Relaxed structures from a DFT study of the ligand transfer F* + Si(CH3)4 → CH3* + SiF(CH3)3, which hands CH3 to a top Al atom (originally bonded to 3 O and 3 F) on fluorinated α-Al2O3(0001), with 15.3 F per nm²

They can include metastable forms and reference structures, such as a clean host or a free molecule. Learned potentials proposed many of the starting structures, and made any amorphous part.

A slab (Al42C4F42H12O42Si), relaxed in r2SCAN+rVV10 with the first 28 atoms held:
143
Lattice="12.5758 0 0 -6.2879 10.891 0 0 0 25" pbc="T T F"
F 10.91 0.639 6
F 1.387 1.123 6
F 3.873 1.349 6
F 6.419 2.195 6
F 9.472 2.679 6
F -0.618 2.905 6
F 1.928 3.751 6
F 4.981 4.235 6
F 7.466 4.461 6
F -2.563 5.307 6
F 0.489 5.791 6
F 2.975 6.017 6
F 5.521 6.863 6
F -4.002 7.347 6
F -1.516 7.573 6
F 1.03 8.419 6
F 4.082 8.903 6
F 6.568 9.129 6
F -3.462 9.975 6
F -0.409 10.459 6
F 2.077 10.684 6
Al 5.391 1.038 6.824
Al 0.899 2.593 6.824
Al 8.984 4.149 6.824
Al 4.492 5.705 6.824
Al 0.001 7.261 6.824
Al -4.491 8.817 6.824
Al 3.594 10.373 6.824
Al 2.696 0.519 7.153
Al 10.78 2.075 7.152
Al 6.289 3.63 7.153
Al 1.797 5.186 7.153
Al -2.694 6.742 7.152
Al 5.39 8.298 7.152
Al 0.899 9.854 7.153
O 4.28 0.076 8.066
O 6.778 0.556 8.066
O 9.605 0.924 8.066
O -0.212 1.632 8.066
O 2.287 2.112 8.066
O 5.113 2.48 8.066
O 7.873 3.188 8.066
O 10.371 3.668 8.066
O 0.622 4.036 8.066
O 3.382 4.744 8.066
O 5.88 5.224 8.065
O 8.706 5.591 8.066
O -1.11 6.3 8.066
O 1.388 6.78 8.066
O 4.215 7.147 8.065
O 6.975 7.855 8.065
O -3.103 8.336 8.066
O -0.276 8.703 8.066
O 2.483 9.411 8.066
O 4.982 9.891 8.066
O -4.768 10.259 8.065
Al 0.001 0.001 8.88
Al 8.086 1.556 8.882
Al 3.594 3.111 8.881
Al -0.898 4.668 8.881
Al 7.187 6.224 8.88
Al 2.696 7.779 8.881
Al -1.795 9.335 8.882
Al 5.39 1.037 9.425
Al 0.899 2.594 9.425
Al 8.983 4.149 9.425
Al 4.492 5.704 9.425
Al 0.001 7.261 9.426
Al -4.49 8.817 9.425
Al 3.593 10.373 9.425
O 8.362 0.113 10.242
O 11.188 0.483 10.242
O 1.112 0.961 10.241
O 3.87 1.669 10.241
O 6.697 2.038 10.242
O 9.197 2.517 10.242
O -0.621 3.224 10.242
O 2.206 3.594 10.242
O 4.705 4.072 10.241
O 7.463 4.78 10.241
O -2.286 5.15 10.241
O 0.214 5.628 10.242
O 2.972 6.336 10.242
O 5.8 6.706 10.24
O 8.299 7.185 10.241
O -1.519 7.892 10.241
O 1.307 8.262 10.242
O 3.807 8.74 10.241
O 6.565 9.448 10.241
O -3.184 9.818 10.242
O -0.684 10.296 10.242
Al 2.696 0.519 11.162
Al 10.779 2.075 11.163
Al 6.288 3.629 11.162
Al 1.797 5.186 11.163
Al -2.693 6.741 11.162
Al 5.39 8.298 11.158
Al 0.899 9.854 11.164
Al 0 0.001 11.475
Al 8.085 1.556 11.477
Al 3.593 3.112 11.477
Al -0.897 4.667 11.477
Al 7.188 6.222 11.474
Al 2.695 7.779 11.477
Al -1.796 9.336 11.477
F 7.056 0.401 12.311
F 9.599 1.242 12.311
F -0.486 1.468 12.311
F 2.564 1.957 12.31
F 5.108 2.798 12.31
F 7.599 3.026 12.31
F -1.927 3.513 12.311
F 0.617 4.353 12.311
F 3.109 4.58 12.311
F 6.154 5.07 12.306
F 8.701 5.911 12.311
F -1.383 6.136 12.31
F 1.667 6.624 12.311
F 4.212 7.464 12.308
F 6.701 7.691 12.31
F -2.825 8.179 12.308
F -0.281 9.021 12.311
F 2.211 9.248 12.311
F 5.259 9.735 12.308
F -4.774 10.578 12.308
F -2.283 10.804 12.311
H -4.444 8.859 14.24
H 6.864 6 14.628
H 5.052 8.488 14.623
C -4.369 8.962 15.323
H -3.363 8.651 15.616
H -4.47 10.024 15.562
C 7.079 6.14 15.69
C 5.199 8.55 15.703
H 8.091 5.771 15.873
H 5.049 9.591 15.998
H 6.387 5.503 16.246
Si 6.901 7.938 16.19
H 4.413 7.956 16.177
C 7.114 8.088 18.044
H 8.085 7.703 18.365
H 7.049 9.13 18.368
H 6.344 7.528 18.579

A slab (Al42C4F42H12O42Si), relaxed in r2SCAN+rVV10 with the first 28 atoms held:
143
Lattice="12.5758 0 0 -6.2879 10.891 0 0 0 25" pbc="T T F"
F 10.91 0.639 6
F 1.387 1.123 6.001
F 3.873 1.349 6.001
F 6.419 2.195 6.001
F 9.472 2.679 6
F -0.618 2.905 6
F 1.928 3.751 6
F 4.981 4.235 6
F 7.466 4.461 6
F -2.563 5.307 6
F 0.489 5.791 6
F 2.975 6.017 6
F 5.521 6.863 6
F -4.002 7.347 6
F -1.516 7.573 6
F 1.03 8.419 6.001
F 4.082 8.903 6
F 6.568 9.129 6
F -3.462 9.975 6
F -0.409 10.459 6
F 2.077 10.684 6
Al 5.391 1.038 6.824
Al 0.899 2.593 6.824
Al 8.984 4.149 6.824
Al 4.492 5.705 6.824
Al 0.001 7.261 6.824
Al -4.491 8.817 6.824
Al 3.594 10.373 6.824
Al 2.696 0.519 7.153
Al 10.78 2.074 7.152
Al 6.289 3.63 7.153
Al 1.797 5.186 7.153
Al -2.694 6.743 7.152
Al 5.39 8.298 7.152
Al 0.899 9.854 7.152
O 4.28 0.076 8.066
O 6.778 0.556 8.066
O 9.605 0.924 8.066
O -0.212 1.632 8.066
O 2.287 2.112 8.066
O 5.114 2.48 8.066
O 7.873 3.188 8.066
O 10.371 3.668 8.066
O 0.622 4.035 8.066
O 3.382 4.743 8.066
O 5.88 5.224 8.066
O 8.706 5.592 8.066
O -1.11 6.3 8.066
O 1.389 6.779 8.066
O 4.215 7.147 8.065
O 6.975 7.856 8.066
O -3.103 8.335 8.065
O -0.276 8.703 8.065
O 2.483 9.411 8.065
O 4.981 9.891 8.066
O -4.768 10.259 8.066
Al 0.001 0.001 8.882
Al 8.086 1.556 8.883
Al 3.594 3.111 8.881
Al -0.899 4.668 8.882
Al 7.187 6.224 8.881
Al 2.695 7.779 8.879
Al -1.795 9.335 8.881
Al 5.391 1.037 9.424
Al 0.898 2.594 9.425
Al 8.982 4.149 9.425
Al 4.492 5.704 9.425
Al 0.001 7.26 9.425
Al -4.49 8.817 9.425
Al 3.594 10.373 9.426
O 8.361 0.113 10.241
O 11.188 0.482 10.243
O 1.112 0.962 10.241
O 3.87 1.669 10.24
O 6.697 2.038 10.242
O 9.197 2.516 10.242
O -0.622 3.224 10.243
O 2.205 3.594 10.243
O 4.705 4.073 10.242
O 7.463 4.78 10.242
O -2.286 5.149 10.242
O 0.214 5.628 10.242
O 2.971 6.335 10.241
O 5.798 6.706 10.241
O 8.298 7.184 10.242
O -1.52 7.891 10.241
O 1.306 8.261 10.24
O 3.807 8.739 10.24
O 6.565 9.447 10.241
O -3.183 9.818 10.24
O -0.684 10.296 10.241
Al 2.697 0.52 11.16
Al 10.78 2.074 11.163
Al 6.288 3.629 11.164
Al 1.797 5.186 11.163
Al -2.694 6.742 11.162
Al 5.39 8.298 11.159
Al 0.897 9.853 11.162
Al 0.002 0 11.478
Al 8.084 1.555 11.477
Al 3.593 3.113 11.477
Al -0.898 4.667 11.477
Al 7.187 6.222 11.476
Al 2.693 7.779 11.474
Al -1.797 9.336 11.477
F 7.056 0.4 12.311
F 9.6 1.243 12.312
F -0.485 1.467 12.314
F 2.564 1.957 12.31
F 5.107 2.798 12.311
F 7.599 3.024 12.311
F -1.926 3.512 12.312
F 0.616 4.354 12.311
F 3.108 4.581 12.312
F 6.158 5.069 12.311
F 8.701 5.91 12.312
F -1.384 6.135 12.311
F 1.666 6.624 12.31
F 4.209 7.466 12.31
F 6.699 7.691 12.312
F -2.826 8.181 12.311
F -0.282 9.021 12.31
F 2.207 9.248 12.304
F 5.258 9.735 12.307
F -4.768 10.574 12.302
F -2.28 10.806 12.309
H 3.731 9.043 14.445
H 6.873 9.466 14.552
H 3.548 10.752 14.819
H 0.302 0.27 14.964
C 3.661 9.76 15.264
C 6.694 10.155 15.38
H 2.748 9.539 15.822
H -4.986 10.152 16.006
H 5.507 7.209 16.096
Si 5.177 9.654 16.358
C 5.382 7.887 16.944
H 11.139 0.94 17.516
H 4.51 7.55 17.509
H 6.257 7.777 17.589
C 4.975 10.792 17.831
H 4.098 10.52 18.423
H 5.845 10.749 18.49

A slab (Al42CF41H3O42), relaxed in r2SCAN+rVV10 with the first 28 atoms held:
129
Lattice="12.5758 0 0 -6.2879 10.891 0 0 0 25" pbc="T T F"
F 10.91 0.639 6
F 1.387 1.123 6.001
F 3.873 1.349 6.001
F 6.419 2.195 6.001
F 9.472 2.679 6
F -0.618 2.905 6
F 1.928 3.751 6
F 4.981 4.235 6
F 7.466 4.461 6
F -2.563 5.307 6
F 0.489 5.791 6
F 2.975 6.017 6
F 5.521 6.863 6
F -4.002 7.347 6
F -1.516 7.573 6
F 1.03 8.419 6.001
F 4.082 8.903 6
F 6.568 9.129 6
F -3.462 9.975 6
F -0.409 10.459 6
F 2.077 10.684 6
Al 5.391 1.038 6.824
Al 0.899 2.593 6.824
Al 8.984 4.149 6.824
Al 4.492 5.705 6.824
Al 0.001 7.261 6.824
Al -4.491 8.817 6.824
Al 3.594 10.373 6.824
Al 6.285 3.63 7.148
Al 1.801 5.182 7.148
Al -2.69 6.743 7.146
Al 0.895 9.856 7.145
Al 2.674 0.513 7.166
Al 10.801 2.057 7.16
Al 5.396 8.324 7.162
O 9.571 0.936 8.043
O 2.309 2.132 8.041
O 6.987 7.823 8.038
O 4.278 0.077 8.073
O 6.766 0.555 8.065
O -0.2 1.631 8.081
O 5.119 2.484 8.07
O 7.863 3.198 8.065
O 10.369 3.666 8.072
O 0.632 4.046 8.06
O 3.39 4.752 8.07
O 5.88 5.226 8.077
O 8.717 5.588 8.073
O -1.111 6.293 8.075
O 1.387 6.777 8.069
O 4.223 7.152 8.083
O -3.092 8.32 8.07
O -0.28 8.697 8.071
O 2.464 9.413 8.056
O 4.972 9.898 8.088
O -4.763 10.245 8.086
Al 8.06 1.56 8.863
Al 3.598 3.114 8.877
Al -0.882 4.653 8.868
Al 7.195 6.224 8.856
Al 2.686 7.79 8.862
Al -1.799 9.336 8.876
Al 0.016 0.001 9.133
Al 5.376 1.035 9.43
Al 0.928 2.563 9.403
Al 8.979 4.157 9.407
Al 4.499 5.706 9.429
Al -0.001 7.25 9.429
Al -4.486 8.811 9.399
Al 3.587 10.412 9.386
O 8.342 0.117 10.233
O 11.13 0.498 10.206
O 1.163 1.004 10.218
O 9.166 2.531 10.222
O -0.603 3.206 10.218
O 2.219 3.603 10.236
O 7.459 4.779 10.242
O 2.984 6.343 10.25
O 3.756 8.772 10.215
O 6.595 9.351 10.191
O -0.684 10.29 10.245
O 3.87 1.668 10.251
O 6.688 2.035 10.252
O 4.715 4.081 10.255
O -2.284 5.109 10.276
O 0.218 5.617 10.255
O 5.812 6.731 10.287
O 8.317 7.169 10.257
O -1.513 7.873 10.267
O 1.3 8.25 10.253
O -3.185 9.796 10.254
Al 10.749 2.023 10.968
Al 5.341 8.411 10.967
Al 2.601 0.506 11.129
Al 6.284 3.624 11.166
Al 1.817 5.177 11.156
Al -2.669 6.718 11.169
Al 0.9 9.85 11.156
Al 7.21 6.209 11.441
Al 8.096 1.544 11.47
Al 3.586 3.08 11.473
Al -0.871 4.61 11.471
Al 2.702 7.773 11.469
Al -1.8 9.348 11.47
F 4.283 7.514 12.248
F 7.086 0.394 12.33
F 9.662 1.227 12.258
F 2.543 1.93 12.323
F 5.109 2.81 12.327
F 7.613 3.017 12.313
F -1.721 3.293 12.32
F 0.648 4.339 12.314
F 3.119 4.557 12.318
F 6.187 5.097 12.33
F 8.701 5.906 12.328
F -1.395 6.054 12.345
F 1.707 6.612 12.331
F -2.813 8.17 12.341
F -0.287 9.035 12.321
F 2.22 9.235 12.317
F -2.302 10.809 12.3
F 5.362 9.654 12.431
F -4.693 10.435 12.447
F 6.882 7.752 12.465
Al 6.843 9.37 13.277
C 6.957 9.265 15.177
H -4.714 8.734 15.482
H 6.104 8.726 15.594
H -5.589 10.253 15.642
